Relaxed structures: I-42m Cu2ZnGeSe4(001) on P63mc InN(10-10)

2 cells of Cu2ZnGeSe4(001) on 3 of InN(10-10), with [010] along [0001]; the film is strained by +2.9% and −4.5% in the plane and +1.2% along its normal. The learned potential PET-MAD placed the film on the substrate, for up to three pairs of terminations. DFT then relaxed up to 6 Å on each side of the interface, with the rest of the substrate held and the rest of the film rigid, and the same atoms of each slab alone.

The interface (16 Cu, 8 Ge, 48 In, 48 N, 32 Se and 8 Zn atoms), relaxed in r2SCAN+rVV10:
160
Lattice="0 5.723 0 -10.6212 0 0 0 0 60.48" pbc="T T F"
N -8.852 3.538 7.742
N -5.312 3.538 7.742
N -1.771 3.538 7.742
In -8.853 5.551 8.03
In -5.313 5.551 8.03
In -1.772 5.551 8.03
In -7.081 2.881 8.672
In -3.54 2.881 8.672
In 0 2.881 8.672
N -7.083 0.724 8.756
N -3.542 0.724 8.756
N -0.002 0.724 8.756
N -7.081 3.559 10.79
N -3.541 3.559 10.79
N -0.001 3.559 10.79
In -7.082 5.714 10.857
In -3.542 5.714 10.857
In -0.001 5.714 10.857
N -8.852 0.715 11.817
N -5.312 0.715 11.817
N -1.772 0.715 11.817
In -8.851 2.888 11.807
In -5.311 2.888 11.807
In -1.771 2.888 11.807
In -8.851 0.011 13.862
In -5.311 0.011 13.862
In -1.77 0.011 13.862
N -8.851 3.566 13.862
N -5.311 3.566 13.862
N -1.77 3.566 13.862
N -7.081 0.705 14.884
N -3.54 0.705 14.884
N 0 0.705 14.884
In -7.081 2.872 14.884
In -3.54 2.872 14.884
In 0 2.872 14.884
In -7.081 0.011 16.928
In -3.54 0.011 16.928
In 0 0.011 16.928
N -7.081 3.566 16.928
N -3.54 3.566 16.928
N 0 3.566 16.928
N -8.851 0.705 17.951
N -5.311 0.705 17.951
N -1.77 0.705 17.951
In -8.851 2.872 17.951
In -5.311 2.872 17.951
In -1.77 2.872 17.951
In -8.851 0.011 19.995
In -5.311 0.011 19.995
In -1.77 0.011 19.995
N -8.851 3.566 19.995
N -5.311 3.566 19.995
N -1.77 3.566 19.995
N -7.081 0.705 21.017
N -3.54 0.705 21.017
N 0 0.705 21.017
In -7.081 2.872 21.017
In -3.54 2.872 21.017
In 0 2.872 21.017
In -7.081 0.011 23.061
In -3.54 0.011 23.061
In 0 0.011 23.061
N -7.081 3.566 23.061
N -3.54 3.566 23.061
N 0 3.566 23.061
N -8.851 0.705 24.083
N -5.311 0.705 24.083
N -1.77 0.705 24.083
In -8.851 2.872 24.083
In -5.311 2.872 24.083
In -1.77 2.872 24.083
In -8.861 0.018 26.125
In -5.323 0.009 26.12
In -1.763 0.01 26.114
N -8.861 3.57 26.14
N -5.315 3.563 26.136
N -1.768 3.564 26.138
N -7.091 0.708 27.122
N -3.542 0.695 27.087
N -0.005 0.71 27.131
In -3.542 2.849 27.131
In -7.087 2.865 27.136
In -0.004 2.869 27.161
In -3.498 0.002 29.138
In -7.1 0.039 29.185
In -0.059 0.055 29.206
N -7.079 3.603 29.207
N -3.542 3.558 29.203
N -0.027 3.613 29.241
N -5.302 0.72 30.037
N -8.859 0.811 30.074
In -8.855 2.91 30.146
N -1.81 0.697 30.175
In -5.319 2.844 30.15
In -1.786 2.777 30.154
Cu -4.797 5.713 31.708
Cu -9.496 0.636 31.871
Se -8.558 4.402 32.738
Se -0.629 1.863 32.803
Se -3.232 4.46 32.796
Se -5.873 1.913 32.86
Zn -7.285 0.332 34.158
Zn -1.982 0.34 34.192
Ge -9.929 3.181 34.29
Ge -4.59 3.236 34.345
Se -8.583 1.774 35.705
Se -3.271 1.803 35.733
Se -0.592 4.645 35.694
Se -5.94 4.672 35.721
Cu -9.907 0.357 37.069
Cu -4.598 0.359 37.071
Cu -7.255 3.211 37.075
Cu -1.922 3.236 37.083
Se -5.942 1.754 38.437
Se -0.631 1.754 38.437
Se -8.561 4.683 38.437
Se -3.25 4.683 38.437
Ge -7.251 0.357 39.891
Ge -1.94 0.357 39.891
Zn -9.909 3.22 39.884
Zn -4.598 3.22 39.884
Se -8.565 1.759 41.338
Se -3.255 1.759 41.338
Se -5.939 4.679 41.342
Se -0.628 4.679 41.342
Cu -9.905 0.359 42.719
Cu -4.594 0.359 42.719
Cu -7.253 3.217 42.692
Cu -1.942 3.217 42.692
Se -5.905 1.821 44.07
Se -0.595 1.821 44.07
Se -8.597 4.616 44.07
Se -3.287 4.616 44.07
Zn -7.253 0.358 45.517
Zn -1.943 0.358 45.517
Ge -9.906 3.219 45.525
Ge -4.596 3.219 45.525
Se -8.594 1.817 46.976
Se -3.283 1.817 46.976
Se -5.91 4.62 46.972
Se -0.599 4.62 46.972
Cu -9.908 0.355 48.326
Cu -4.597 0.355 48.326
Cu -7.25 3.22 48.352
Cu -1.939 3.22 48.352
Se -5.945 1.768 49.699
Se -0.634 1.768 49.699
Se -8.561 4.668 49.698
Se -3.25 4.668 49.698
Ge -7.255 0.357 51.141
Ge -1.944 0.357 51.141
Zn -9.912 3.22 51.216
Zn -4.601 3.22 51.216
Se -8.703 1.56 52.631
Se -3.392 1.56 52.631
Se -5.798 4.886 52.631
Se -0.487 4.886 52.631
Cu -7.253 3.225 52.743
Cu -1.943 3.225 52.743

The strained slab of I-42m Cu2ZnGeSe4(001) alone (16 Cu, 8 Ge, 32 Se and 8 Zn atoms), relaxed in r2SCAN+rVV10:
64
Lattice="0 5.723 0 -10.6212 0 0 0 0 33.6" pbc="T T F"
Cu -9.928 0.363 6.742
Cu -4.619 0.362 6.742
Se -6.072 2.028 6.868
Se -0.76 2.028 6.869
Se -8.469 4.426 6.868
Se -3.158 4.426 6.868
Zn -7.267 0.363 8.299
Zn -1.957 0.363 8.299
Ge -9.923 3.225 8.373
Ge -4.612 3.224 8.372
Se -8.615 1.81 9.815
Se -3.304 1.81 9.815
Se -5.919 4.639 9.815
Se -0.609 4.639 9.815
Cu -9.921 0.362 11.164
Cu -4.61 0.362 11.164
Cu -7.266 3.224 11.181
Cu -1.955 3.224 11.181
Se -5.958 1.758 12.537
Se -0.648 1.758 12.537
Se -8.577 4.686 12.537
Se -3.266 4.686 12.537
Ge -7.267 0.36 13.991
Ge -1.957 0.36 13.991
Zn -9.925 3.223 13.983
Zn -4.614 3.223 13.983
Se -8.581 1.762 15.438
Se -3.271 1.762 15.438
Se -5.955 4.682 15.442
Se -0.644 4.682 15.442
Cu -9.921 0.362 16.819
Cu -4.611 0.362 16.819
Cu -7.269 3.22 16.792
Cu -1.958 3.22 16.792
Se -5.921 1.824 18.17
Se -0.611 1.824 18.17
Se -8.614 4.619 18.17
Se -3.303 4.619 18.17
Zn -7.27 0.362 19.617
Zn -1.959 0.362 19.617
Ge -9.923 3.222 19.624
Ge -4.612 3.222 19.624
Se -8.61 1.82 21.075
Se -3.3 1.82 21.075
Se -5.926 4.624 21.071
Se -0.616 4.624 21.071
Cu -9.924 0.359 22.425
Cu -4.614 0.359 22.425
Cu -7.266 3.223 22.452
Cu -1.955 3.223 22.452
Se -5.961 1.771 23.799
Se -0.651 1.771 23.799
Se -8.577 4.671 23.798
Se -3.267 4.671 23.798
Ge -7.271 0.36 25.241
Ge -1.96 0.36 25.241
Zn -9.928 3.223 25.316
Zn -4.618 3.223 25.316
Se -8.719 1.563 26.731
Se -3.409 1.563 26.731
Se -5.814 4.889 26.731
Se -0.503 4.889 26.731
Cu -7.27 3.228 26.843
Cu -1.959 3.228 26.843
